Relaxed structures from a DFT study of gaseous Ga(O2CH)3; name: tris(formato)gallium

They can include metastable forms and fragments. An ion may have rearranged or come apart. Learned potentials proposed many of the starting structures.

The neutral form of Ga(O2CH)3 (3 C, 1 Ga, 3 H and 6 O atoms, singlet), relaxed in ωB97X-D3(BJ):
13
pbc="F F F"
Ga 0 0 -0.001
O -0.864 1.597 0.877
C -1.443 0.795 1.664
O -1.228 -0.445 1.537
H -2.122 1.169 2.448
O -1.279 -0.251 -1.539
C -0.475 0.412 -2.256
O 0.591 0.848 -1.733
H -0.699 0.605 -3.319
O 1.759 -0.015 0.986
C 1.917 -1.206 0.592
O 1.021 -1.735 -0.127
H 2.82 -1.774 0.871

The cation of Ga(O2CH)3 (3 C, 1 Ga, 3 H and 6 O atoms, charge +1, doublet), relaxed in ωB97X-D3(BJ):
13
pbc="F F F"
Ga -0.235 0.488 0.017
O -1.803 0.694 1.13
C -1.267 1.745 1.625
O -0.123 2.065 1.186
H -1.782 2.336 2.397
O -0.634 -0.921 -1.358
C -0.222 -0.088 -2.226
O 0.186 1.038 -1.795
H -0.215 -0.323 -3.302
O 1.132 -0.59 0.889
C 1.521 -1.731 0.599
O 1.145 -2.464 -0.371
H 2.298 -2.251 1.21

The anion of Ga(O2CH)3 (3 C, 1 Ga, 3 H and 6 O atoms, charge -1, doublet), relaxed in ωB97X-D3(BJ):
13
pbc="F F F"
Ga -0.286 -0.483 0.024
O -1.065 1.132 0.734
C -1.564 1.073 1.927
O -1.605 0.1 2.664
H -1.986 2.053 2.261
O -1.85 -0.028 -2.511
C -0.677 0.297 -2.608
O 0.239 0.213 -1.697
H -0.285 0.721 -3.566
O 1.428 -0.35 0.896
C 2.281 -1.3 0.678
O 2.125 -2.291 -0.02
H 3.246 -1.137 1.218
